Relaxed structures from a DFT study of interstitial H near the interface of amorphous HfO2 on amorphous InGaZn4O7

They can include metastable forms and reference structures, such as a clean host or a free molecule. Learned potentials proposed many of the starting structures, and made any amorphous part.

A periodic cell (Ga11HHf40In11O157Zn44, net moment 1 μB), relaxed in r2SCAN:
264
Lattice="11 0 0 0 11 0 0 0 26.5684" pbc="T T T"
O 4.381 8.604 0.148
O 10.941 7.101 0.548
O 2.943 6.467 0.666
In 1.451 2.498 0.847
O 6.77 8.958 0.912
O 9.711 9.482 0.865
Zn 7.334 7.096 1.108
Zn 0.152 10.767 1.053
O 6.169 5.538 1.313
Zn 5.895 1.782 1.423
O 1.278 4.463 1.477
Zn 2.851 8.354 1.455
O 1.854 9.951 1.502
O 5.159 10.968 1.522
In 7.987 10.502 1.578
O 10.847 1.557 2.027
Zn 4.423 6.012 1.969
Zn 3.318 0.05 2.159
Zn 10.163 7.917 2.171
O 7.792 1.432 2.309
O 2.614 1.849 2.478
Zn 5.533 9.134 2.499
O 5.392 3.233 2.573
O 8.894 4.118 2.676
Zn 6.918 4.357 2.693
Ga 9.291 2.353 2.774
O 8.42 7.25 2.779
O 4.237 7.796 2.88
Zn 1.468 5.176 3.214
O 3.448 5.417 3.612
O 0.112 6.511 3.648
O 7.042 9.952 3.575
Zn 0.978 1.837 3.718
In 3.728 3.21 3.73
O 10.25 9.176 3.903
O 3.987 10.585 4.016
In 9.041 5.707 4.117
Zn 5.79 0.236 4.376
O 1.713 3.525 4.437
Zn 8.204 8.682 4.437
O 9.952 1.878 4.516
O 7.086 4.884 4.617
Ga 3.618 7.046 4.604
O 2.187 8.356 4.574
Zn 10.132 10.939 4.717
Ga 0.398 7.962 4.761
O 5.028 2.063 5.025
O 1.26 0.295 5.098
Ga 2.734 10.033 5.171
Zn 6.363 3.366 5.468
O 8.272 7.202 5.665
O 5.047 7.387 5.715
Zn 1.047 4.697 5.907
O 10.047 4.968 5.86
Zn 9.56 3.075 6.101
Zn 6.526 6.15 6.089
O 8.897 10.401 6.111
O 2.378 6.101 6.261
O 6.012 10.854 6.385
Ga 1.172 1.355 6.645
O 0.086 7.948 6.569
O 7.767 2.432 6.73
Zn 5.366 8.992 6.743
Zn 4.664 1.305 6.754
Ga 7.693 0.515 6.937
O 0.459 3.006 6.916
O 5.348 4.516 6.866
O 3.297 9.498 6.885
In 9.465 6.589 7.32
O 2.846 1.136 7.395
Zn 10.202 9.578 7.374
Zn 3.711 5.315 7.474
Zn 1.988 7.674 7.544
O 0.087 0.319 7.724
O 7.628 5.544 7.964
O 6.35 8.36 8.349
In 6.577 3.672 8.406
O 5.226 2.033 8.482
Ga 2.665 10.469 8.466
Zn 0.656 3.912 8.697
O 10.7 5.597 8.721
O 7.724 0.288 8.754
O 3.489 6.915 8.838
O 9.406 8.409 8.761
O 1.45 9.105 8.826
O 2.616 4.163 8.874
Zn 3.317 2.372 9.204
Ga 0.248 0.948 9.457
Zn 4.637 8.364 9.454
Zn 5.734 0.563 9.594
In 6.739 6.474 9.605
O 4.198 10.258 9.589
O 2.053 0.79 9.832
O 10.703 2.63 9.798
In 7.706 9.358 9.805
O 5.343 4.914 10.016
In 10.957 8.96 10.32
Zn 8.246 1.383 10.426
O 7.357 3.15 10.388
In 3.291 5.526 10.444
O 10.137 10.903 10.438
Ga 10.29 5.941 10.455
O 8.438 6.133 10.867
O 6.057 8.011 10.861
O 4.084 2.111 11.033
O 6.865 0.016 11.07
O 0.546 7.13 11.077
Zn 5.574 3.379 11.362
O 8.937 8.889 11.508
In 3.352 10.997 11.526
Zn 8.431 4.267 11.628
O 10.423 4.584 11.713
Zn 10.821 2.679 11.751
O 1.619 9.801 11.918
O 2.282 4.605 12.065
O 3.719 6.908 12.08
O 9.104 1.735 12.23
Zn 2.075 7.961 12.183
Zn 9.435 10.681 12.263
Zn 2.749 2.679 12.388
Zn 8.313 7.378 12.534
Ga 5.175 7.95 12.588
O 4.749 9.756 12.599
Zn 6.41 10.772 12.939
O 1.022 1.828 12.957
Zn 0.549 5.462 13.077
O 5.118 4.037 13.156
H 8.13 10.941 13.279
O 6.564 7.028 13.416
O 3.692 0.935 13.457
O 8.171 4.131 13.555
Zn 3.462 5.13 13.615
Zn 1.089 10.86 13.682
O 6.513 1.671 13.751
Ga 8.262 2.295 13.845
O 1.402 7.111 13.782
O 9.56 6.652 13.866
O 10.274 9.945 13.87
Zn 6.47 5.091 13.963
Zn 10.754 8.108 14.322
O 2.936 3.21 14.383
O 6.997 9.568 14.401
O 10.919 4.268 14.632
Zn 4.099 10.252 14.609
Hf 4.785 2.236 14.675
O 4.497 8.164 14.709
O 2.206 9.716 14.892
Hf 1.121 2.688 14.976
O 9.312 1.536 15.154
Hf 9.265 5.255 15.338
Hf 8.716 10.323 15.312
O 3.083 5.74 15.444
Hf 2.572 7.702 15.442
O 0.973 0.845 15.579
O 7.241 5.871 15.618
Hf 6.46 7.807 15.559
O 4.769 0.676 16.008
O 5.083 3.753 16.037
O 8.457 8.329 16.062
O 8.194 3.744 16.221
O 0.628 7.965 16.157
O 7.533 0.446 16.521
O 10.199 10.017 16.602
O 1.826 3.291 16.803
Hf 1.278 10.267 16.849
O 5.341 6.547 17.025
O 5.857 9.071 17.038
Hf 3.375 4.614 17.123
O 9.807 6.029 17.118
Hf 8.726 2.045 17.202
O 2.878 8.758 17.21
Hf 6.589 4.682 17.374
Hf 10.048 8.043 17.433
Hf 5.841 0.047 17.663
O 1.92 0.677 18.071
O 10.245 3.508 18.052
Hf 4.439 7.901 18.22
O 10.142 1.026 18.294
O 7.231 2.828 18.312
O 2.955 6.204 18.318
Hf 0.895 2.29 18.514
O 4.876 4.242 18.503
O 0.278 9.388 18.637
O 7.67 5.775 18.728
O 8.713 8.643 18.9
O 7.483 0.259 18.993
O 4.712 9.864 18.971
O 5.078 1.469 19.207
O 2.305 3.777 19.22
Hf 9.551 5.088 19.178
O 0.292 6.837 19.344
Hf 9.353 10.58 19.555
O 5.628 7.396 19.841
Hf 4.174 3.207 20.093
Hf 1.835 5.651 20.09
Hf 7.193 1.959 20.302
Hf 7.647 7.677 20.306
O 8.635 3.609 20.363
Hf 1.046 8.738 20.354
O 0.614 1.974 20.517
O 2.756 7.557 20.597
O 2.375 10.285 20.551
Hf 4.335 10.948 20.559
O 10.93 4.649 20.734
O 8.967 1.093 20.838
O 8.966 6.381 20.93
O 10.865 10.317 21.048
O 5.889 3.388 21.106
O 3.313 1.645 21.186
O 3.57 4.984 21.191
O 8.342 9.49 21.278
O 6.15 0.494 21.426
Hf 9.992 2.715 21.566
Hf 4.675 7.359 21.675
Hf 1.564 0.684 21.834
O 4.686 9.425 21.9
O 10.941 7.969 22.061
O 6.691 7.971 22.17
O 1.397 5.929 22.308
Hf 10.211 5.872 22.461
O 5.733 5.861 22.647
O 7.855 2.515 22.666
Hf 6.566 10.026 22.728
Hf 9.866 9.848 22.84
O 10.825 1.132 22.943
O 1.734 3.256 22.969
Hf 6.537 4.045 22.967
O 1.635 9.708 23.007
Hf 2.96 4.677 23.147
O 10.293 3.919 23.198
O 8.268 5.469 23.436
O 3.55 7.256 23.363
Hf 1.521 7.699 23.462
O 4.619 3.462 23.629
O 8.266 10.868 23.556
O 2.34 0.985 23.784
O 8.817 8.25 23.783
Hf 7.094 7.054 24.097
O 5.713 0.568 24.227
Hf 0.536 2.453 24.48
O 10.947 6.701 24.475
O 6.029 8.864 24.514
Hf 7.751 1.492 24.653
O 10.769 9.652 24.728
Hf 4.048 1.87 24.852
Zn 9.132 4.125 24.894
O 2.453 5.658 24.872
O 7.173 3.561 24.969
Hf 1.827 10.417 25.003
O 9.537 2.077 25.104
O 5.581 6.096 25.258
O 2.136 8.397 25.285
Hf 3.898 7.152 25.479
O 2.389 2.891 25.595
Hf 9.837 8.079 25.638
O 10.978 4.088 25.739
O 3.651 0.009 25.763
O 8.176 6.98 25.911
O 0.803 0.862 26.053
Hf 5.547 10.168 26.065
O 7.274 0.376 26.316
Zn 5.897 4.384 26.265
O 5.104 2.584 26.372
Hf 1.082 5.627 26.407

A periodic cell (Ga11HHf40In11O157Zn44, charge +1), relaxed in r2SCAN:
264
Lattice="11 0 0 0 11 0 0 0 26.5684" pbc="T T T"
O 4.387 8.612 0.119
O 2.952 6.466 0.642
O 10.944 7.119 0.553
In 1.478 2.517 0.85
O 6.766 8.97 0.91
O 9.709 9.497 0.878
Zn 7.334 7.112 1.114
Zn 0.142 10.792 1.052
O 6.169 5.554 1.314
Zn 5.89 1.799 1.439
Zn 2.855 8.366 1.426
O 1.863 9.971 1.43
O 1.287 4.48 1.474
O 5.169 10.98 1.525
In 7.979 10.514 1.585
O 10.854 1.576 2.02
Zn 4.415 6.007 1.963
Zn 3.319 0.054 2.143
Zn 10.16 7.926 2.181
O 7.788 1.444 2.31
O 2.621 1.854 2.477
Zn 5.533 9.139 2.501
O 5.385 3.255 2.578
O 8.895 4.125 2.669
Zn 6.921 4.366 2.689
Ga 9.292 2.36 2.768
O 8.416 7.255 2.784
O 4.226 7.804 2.855
Zn 1.457 5.174 3.224
O 3.438 5.425 3.61
O 7.04 9.952 3.577
Zn 0.976 1.837 3.715
In 3.723 3.218 3.737
O 0.102 6.505 3.654
O 10.253 9.169 3.909
O 3.979 10.572 4
In 9.039 5.705 4.117
Zn 5.779 0.233 4.368
O 1.708 3.523 4.442
Zn 8.199 8.679 4.445
O 9.948 1.871 4.509
O 7.087 4.875 4.617
Ga 3.621 7.06 4.578
O 2.179 8.345 4.572
Zn 10.128 10.934 4.711
Ga 0.391 7.95 4.773
O 5.02 2.057 5.019
O 1.26 0.291 5.087
Ga 2.728 10.025 5.16
Zn 6.357 3.358 5.461
O 8.265 7.194 5.673
O 5.042 7.386 5.699
Zn 1.036 4.678 5.922
O 10.04 4.951 5.86
Zn 9.548 3.059 6.094
Zn 6.517 6.142 6.073
O 8.887 10.387 6.1
O 2.355 6.082 6.286
O 5.998 10.843 6.377
Ga 1.165 1.334 6.64
O 0.069 7.933 6.58
Zn 4.65 1.294 6.743
O 7.757 2.415 6.727
Zn 5.359 8.983 6.736
Ga 7.68 0.497 6.927
O 0.441 2.977 6.926
O 5.351 4.515 6.867
O 3.288 9.492 6.875
In 9.465 6.556 7.318
O 2.837 1.129 7.402
Zn 10.159 9.55 7.373
Zn 3.702 5.291 7.468
Zn 1.972 7.637 7.554
O 0.105 0.266 7.715
O 7.642 5.511 7.966
O 6.344 8.347 8.347
In 6.586 3.645 8.395
O 5.221 2.025 8.469
Ga 2.65 10.446 8.45
O 7.716 0.256 8.74
Zn 0.644 3.862 8.712
O 10.716 5.568 8.717
O 9.395 8.385 8.793
O 2.603 4.14 8.881
O 3.497 6.889 8.852
O 1.472 9.059 8.851
Zn 3.312 2.351 9.186
Ga 0.222 0.909 9.443
Zn 4.627 8.356 9.442
Zn 5.737 0.537 9.549
In 6.733 6.46 9.573
O 4.187 10.249 9.577
O 2.027 0.761 9.83
O 10.662 2.582 9.813
In 7.692 9.348 9.826
O 5.354 4.891 10.018
In 10.954 8.935 10.314
Zn 8.259 1.347 10.428
O 7.36 3.107 10.393
In 3.303 5.496 10.442
Ga 10.301 5.888 10.447
O 10.097 10.859 10.409
O 8.439 6.087 10.846
O 6.053 7.976 10.851
O 4.066 2.108 11.021
O 6.846 0.033 11.061
O 0.496 7.112 11.119
Zn 5.566 3.365 11.352
In 3.298 10.975 11.496
Zn 8.432 4.215 11.606
O 8.848 8.893 11.589
O 10.422 4.529 11.71
Zn 10.786 2.607 11.774
O 1.578 9.768 11.919
O 2.275 4.596 12.065
O 3.732 6.866 12.12
Zn 2.08 7.933 12.176
O 9.08 1.609 12.316
Zn 9.447 10.652 12.279
Zn 2.75 2.674 12.376
Zn 8.375 7.245 12.489
Ga 5.188 7.943 12.562
O 4.682 9.713 12.566
Zn 6.125 0.074 12.835
O 1.046 1.777 12.953
Zn 0.552 5.441 13.065
O 5.132 4.053 13.158
H 7.626 9.266 13.298
O 3.843 0.93 13.415
O 8.188 4.117 13.541
O 6.61 7.117 13.46
Zn 3.464 5.138 13.6
Zn 1.063 10.824 13.686
O 6.549 1.721 13.826
O 1.413 7.097 13.785
Ga 8.305 2.287 13.914
Zn 6.492 5.11 13.932
O 9.588 6.615 13.868
O 10.237 9.941 13.899
O 7.286 9.843 14.001
Zn 10.758 8.084 14.343
O 2.939 3.176 14.369
O 10.925 4.226 14.612
Zn 4.075 10.262 14.602
Hf 4.799 2.281 14.713
O 4.557 8.211 14.748
O 2.206 9.696 14.867
Hf 1.123 2.651 14.977
O 9.382 1.528 15.215
Hf 9.265 5.197 15.311
O 3.122 5.743 15.441
Hf 2.591 7.699 15.428
Hf 8.844 10.338 15.433
O 1.015 0.809 15.592
O 7.234 5.835 15.613
Hf 6.449 7.746 15.63
O 4.757 0.697 16.025
O 8.414 8.383 16.013
O 5.069 3.778 16.071
O 8.17 3.692 16.201
O 0.66 7.911 16.163
O 7.523 0.446 16.492
O 10.286 9.96 16.685
O 1.818 3.291 16.79
Hf 1.354 10.261 16.895
O 5.388 6.595 17.041
O 5.88 9.115 17.029
Hf 3.355 4.63 17.144
O 9.762 6.005 17.063
O 2.923 8.797 17.179
Hf 8.713 2.045 17.27
Hf 6.601 4.69 17.394
Hf 10.158 7.959 17.518
Hf 5.84 0.084 17.666
O 1.958 0.694 18.099
O 10.224 3.495 18.061
Hf 4.45 7.946 18.231
O 10.179 1.006 18.291
O 2.958 6.259 18.303
O 7.243 2.905 18.356
Hf 0.899 2.3 18.511
O 4.876 4.303 18.508
O 7.681 5.826 18.723
O 0.426 9.3 18.674
O 8.758 8.675 18.887
O 7.529 0.366 18.955
O 4.72 9.905 18.982
O 5.097 1.513 19.208
O 2.304 3.831 19.182
Hf 9.563 5.111 19.172
O 0.173 6.708 19.172
Hf 9.348 10.61 19.587
O 5.629 7.429 19.841
Hf 4.182 3.263 20.096
Hf 1.799 5.681 20.074
Hf 7.208 2.024 20.347
Hf 7.661 7.702 20.288
O 8.643 3.658 20.404
O 0.631 2.027 20.513
Hf 1.127 8.874 20.458
Hf 4.375 0.015 20.574
O 2.74 7.581 20.595
O 2.41 10.387 20.61
O 10.937 4.678 20.746
O 8.982 1.145 20.845
O 8.964 6.412 20.934
O 5.886 3.449 21.112
O 10.87 10.395 21.059
O 3.352 1.715 21.202
O 3.525 4.987 21.194
O 8.349 9.529 21.264
O 6.183 0.529 21.427
Hf 10.014 2.764 21.578
Hf 4.689 7.395 21.686
Hf 1.588 0.799 21.88
O 4.714 9.463 21.89
O 10.954 7.988 22.042
O 6.712 7.994 22.158
O 1.387 5.939 22.308
Hf 10.188 5.91 22.48
O 5.726 5.899 22.639
O 7.823 2.545 22.666
Hf 6.599 10.04 22.72
O 1.686 3.194 22.919
Hf 9.903 9.886 22.867
O 10.825 1.165 22.965
Hf 6.519 4.085 22.988
O 1.587 9.72 23.002
Hf 2.896 4.639 23.134
O 10.278 3.959 23.216
O 8.255 5.497 23.443
O 3.556 7.324 23.363
Hf 1.522 7.699 23.475
O 8.286 10.901 23.55
O 4.594 3.49 23.628
O 2.384 0.976 23.8
O 8.836 8.28 23.779
Hf 7.103 7.091 24.104
O 5.716 0.605 24.229
Hf 0.5 2.475 24.517
O 10.935 6.728 24.474
O 6.059 8.905 24.5
Hf 7.738 1.512 24.655
O 2.426 5.689 24.829
O 10.764 9.697 24.762
Hf 4.06 1.888 24.864
Zn 9.114 4.159 24.913
O 7.165 3.583 24.978
Hf 1.836 10.43 25.025
O 9.522 2.105 25.124
O 5.592 6.115 25.248
O 2.126 8.41 25.293
Hf 3.901 7.156 25.464
O 2.377 2.937 25.567
O 10.959 4.122 25.746
Hf 9.839 8.11 25.654
O 3.659 0.036 25.787
O 8.178 7.011 25.912
O 0.808 0.896 26.052
Hf 5.553 10.186 26.068
O 7.281 0.386 26.311
Zn 5.898 4.406 26.277
O 5.097 2.61 26.389
Hf 1.083 5.647 26.408

A periodic cell (Ga11HHf40In11O157Zn44, net moment 1 μB), relaxed in r2SCAN:
264
Lattice="11 0 0 0 11 0 0 0 26.5684" pbc="T T T"
O 4.382 8.601 0.132
O 10.937 7.095 0.532
O 2.947 6.461 0.661
In 1.474 2.492 0.848
O 6.765 8.965 0.921
O 9.722 9.479 0.859
Zn 7.327 7.106 1.106
Zn 0.165 10.764 1.062
O 6.178 5.538 1.303
Zn 5.898 1.789 1.427
O 1.282 4.457 1.476
Zn 2.874 8.352 1.469
O 1.87 9.948 1.501
O 5.169 10.975 1.504
In 7.997 10.505 1.57
O 10.861 1.558 2.018
Zn 4.433 6.002 1.969
Zn 3.335 0.053 2.156
Zn 10.175 7.913 2.162
O 7.801 1.44 2.286
O 2.635 1.85 2.476
Zn 5.537 9.159 2.527
O 5.397 3.243 2.565
O 8.903 4.12 2.663
Zn 6.926 4.361 2.692
Ga 9.301 2.355 2.762
O 8.428 7.251 2.766
O 4.261 7.787 2.876
Zn 1.481 5.17 3.217
O 3.46 5.413 3.608
O 0.125 6.521 3.613
O 7.069 9.967 3.582
Zn 0.988 1.831 3.707
In 3.745 3.21 3.743
O 10.255 9.184 3.91
O 4.045 10.568 3.999
In 9.059 5.704 4.104
Zn 5.834 0.254 4.404
O 1.722 3.517 4.444
Zn 8.209 8.651 4.394
O 9.956 1.876 4.506
O 7.1 4.896 4.615
Ga 3.642 7.038 4.611
O 2.216 8.361 4.552
Ga 0.426 7.965 4.731
Zn 10.116 10.942 4.728
O 5.062 2.063 5.025
O 1.303 0.304 5.076
Ga 2.77 10.037 5.144
Zn 6.388 3.379 5.479
O 8.297 7.204 5.652
O 5.077 7.414 5.716
O 10.075 4.97 5.845
Zn 1.074 4.697 5.913
Zn 9.582 3.079 6.084
Zn 6.54 6.162 6.092
O 2.418 6.103 6.235
O 8.938 10.434 6.189
O 6.056 10.881 6.431
O 0.144 7.914 6.543
Ga 1.226 1.378 6.61
Zn 5.405 9.013 6.747
Zn 4.701 1.34 6.768
O 7.796 2.466 6.754
O 0.469 3.003 6.932
O 5.339 4.52 6.856
O 3.332 9.514 6.866
Ga 7.729 0.566 6.968
In 9.482 6.568 7.302
Zn 10.33 9.558 7.319
O 2.881 1.164 7.407
Zn 3.704 5.3 7.485
Zn 2.042 7.687 7.503
O 0.176 0.303 7.686
O 7.593 5.616 7.979
In 6.571 3.733 8.416
O 6.396 8.434 8.403
Ga 2.699 10.492 8.436
O 5.242 2.074 8.5
Zn 0.589 3.854 8.725
O 10.627 5.521 8.741
O 9.54 8.371 8.707
O 7.736 0.401 8.837
O 3.493 6.91 8.836
O 1.509 9.111 8.81
O 2.553 4.152 8.896
Zn 3.332 2.393 9.21
Ga 0.274 0.886 9.427
Zn 4.611 8.389 9.441
Zn 5.765 0.606 9.589
In 6.701 6.527 9.65
In 7.926 9.394 9.62
O 4.204 10.293 9.587
O 2.05 0.813 9.85
O 10.507 2.51 9.794
O 5.319 4.923 10.042
Zn 8.599 1.651 10.17
In 0.052 8.923 10.317
O 10.118 10.82 10.333
O 7.358 3.159 10.4
In 3.246 5.525 10.448
Ga 10.249 5.923 10.464
O 8.407 6.16 10.896
O 5.895 7.994 10.92
O 4.091 2.094 11.04
O 0.562 7.064 11.07
O 6.636 10.662 11.109
H 6.115 9.825 11.163
Zn 5.553 3.387 11.361
O 8.904 8.865 11.449
In 3.314 10.986 11.526
Zn 8.359 4.324 11.653
O 10.374 4.527 11.7
Zn 10.736 2.624 11.798
O 1.575 9.764 11.906
O 2.232 4.559 12.06
O 9.002 1.549 12.215
O 3.654 6.813 12.192
Zn 2.048 7.934 12.228
Zn 9.378 10.608 12.201
Zn 2.723 2.654 12.378
Zn 8.258 7.428 12.555
O 4.653 9.719 12.635
Ga 5.086 7.904 12.665
O 0.987 1.794 12.951
Zn 0.547 5.418 13.048
Zn 6.262 10.817 13.128
O 5.112 4.005 13.181
O 6.528 7.011 13.443
O 3.688 0.938 13.455
O 8.153 4.084 13.561
Zn 3.442 5.128 13.597
Zn 1.002 10.842 13.687
O 6.505 1.632 13.771
Ga 8.255 2.25 13.823
O 1.341 7.087 13.803
O 10.172 9.945 13.847
O 9.502 6.654 13.874
Zn 6.455 5.074 13.986
Zn 10.707 8.098 14.345
O 7.151 9.559 14.285
O 2.911 3.2 14.377
O 10.898 4.245 14.61
Zn 4.006 10.263 14.64
Hf 4.76 2.259 14.679
O 4.487 8.177 14.728
O 2.138 9.688 14.869
Hf 1.104 2.676 14.98
O 9.295 1.502 15.142
Hf 9.254 5.24 15.333
O 3.072 5.729 15.446
Hf 2.544 7.679 15.445
Hf 8.732 10.309 15.365
O 0.963 0.832 15.581
O 7.239 5.867 15.623
Hf 6.49 7.818 15.55
O 4.737 0.681 16.005
O 5.062 3.755 16.05
O 8.448 8.324 16.114
O 8.176 3.734 16.221
O 0.621 7.92 16.172
O 7.507 0.454 16.516
O 10.229 9.976 16.613
O 1.801 3.292 16.797
Hf 1.284 10.26 16.868
O 5.363 6.568 17.02
O 5.848 9.1 17.005
Hf 3.352 4.617 17.138
O 9.794 6.003 17.112
Hf 8.701 2.049 17.217
O 2.881 8.776 17.187
Hf 6.582 4.7 17.382
Hf 10.075 8.005 17.477
Hf 5.823 0.067 17.66
O 1.921 0.686 18.072
O 10.223 3.496 18.058
Hf 4.448 7.918 18.197
O 10.137 1.012 18.276
O 7.222 2.85 18.327
O 2.947 6.229 18.307
Hf 0.88 2.291 18.511
O 4.866 4.266 18.506
O 0.304 9.377 18.648
O 7.664 5.794 18.733
O 8.719 8.654 18.91
O 7.481 0.287 18.985
O 4.712 9.873 18.967
O 5.065 1.481 19.199
O 2.296 3.796 19.197
Hf 9.546 5.093 19.181
O 0.248 6.819 19.297
Hf 9.341 10.59 19.562
O 5.613 7.409 19.831
Hf 4.166 3.221 20.091
Hf 1.812 5.66 20.086
Hf 7.189 1.976 20.317
Hf 7.638 7.68 20.302
O 8.629 3.624 20.375
Hf 1.052 8.767 20.378
O 0.611 1.985 20.511
O 2.73 7.557 20.609
O 2.372 10.305 20.555
Hf 4.333 10.961 20.556
O 10.928 4.655 20.729
O 8.966 1.108 20.836
O 8.957 6.388 20.933
O 10.857 10.336 21.05
O 5.877 3.402 21.104
O 3.311 1.659 21.183
O 3.545 4.982 21.186
O 8.329 9.502 21.275
O 6.143 0.504 21.421
Hf 9.992 2.729 21.568
Hf 4.666 7.364 21.67
Hf 1.561 0.706 21.842
O 4.681 9.432 21.891
O 10.936 7.973 22.049
O 6.683 7.976 22.161
O 1.383 5.926 22.306
Hf 10.194 5.885 22.473
O 5.726 5.867 22.628
O 7.836 2.521 22.656
Hf 6.564 10.03 22.721
Hf 9.862 9.854 22.842
O 10.819 1.141 22.942
O 1.711 3.239 22.952
Hf 6.525 4.055 22.971
O 1.625 9.708 22.996
Hf 2.933 4.664 23.142
O 10.279 3.93 23.198
O 8.254 5.474 23.438
O 3.546 7.261 23.359
Hf 1.517 7.697 23.457
O 8.262 10.876 23.547
O 4.604 3.467 23.623
O 2.346 0.98 23.78
O 8.816 8.252 23.771
Hf 7.086 7.064 24.095
O 5.71 0.578 24.22
Hf 0.523 2.453 24.49
O 10.934 6.707 24.459
O 6.037 8.876 24.504
Hf 7.741 1.493 24.651
O 10.765 9.658 24.723
Hf 4.05 1.869 24.849
Zn 9.123 4.129 24.898
O 2.437 5.66 24.859
O 7.168 3.563 24.966
Hf 1.828 10.416 24.998
O 9.529 2.08 25.102
O 5.577 6.096 25.244
O 2.129 8.396 25.278
Hf 3.89 7.146 25.476
O 2.384 2.899 25.582
Hf 9.834 8.084 25.633
O 10.969 4.093 25.733
O 3.649 0.011 25.759
O 8.168 6.996 25.904
O 0.805 0.862 26.047
Hf 5.547 10.169 26.068
O 7.284 0.364 26.299
Zn 5.898 4.386 26.268
O 5.103 2.585 26.368
Hf 1.083 5.62 26.412
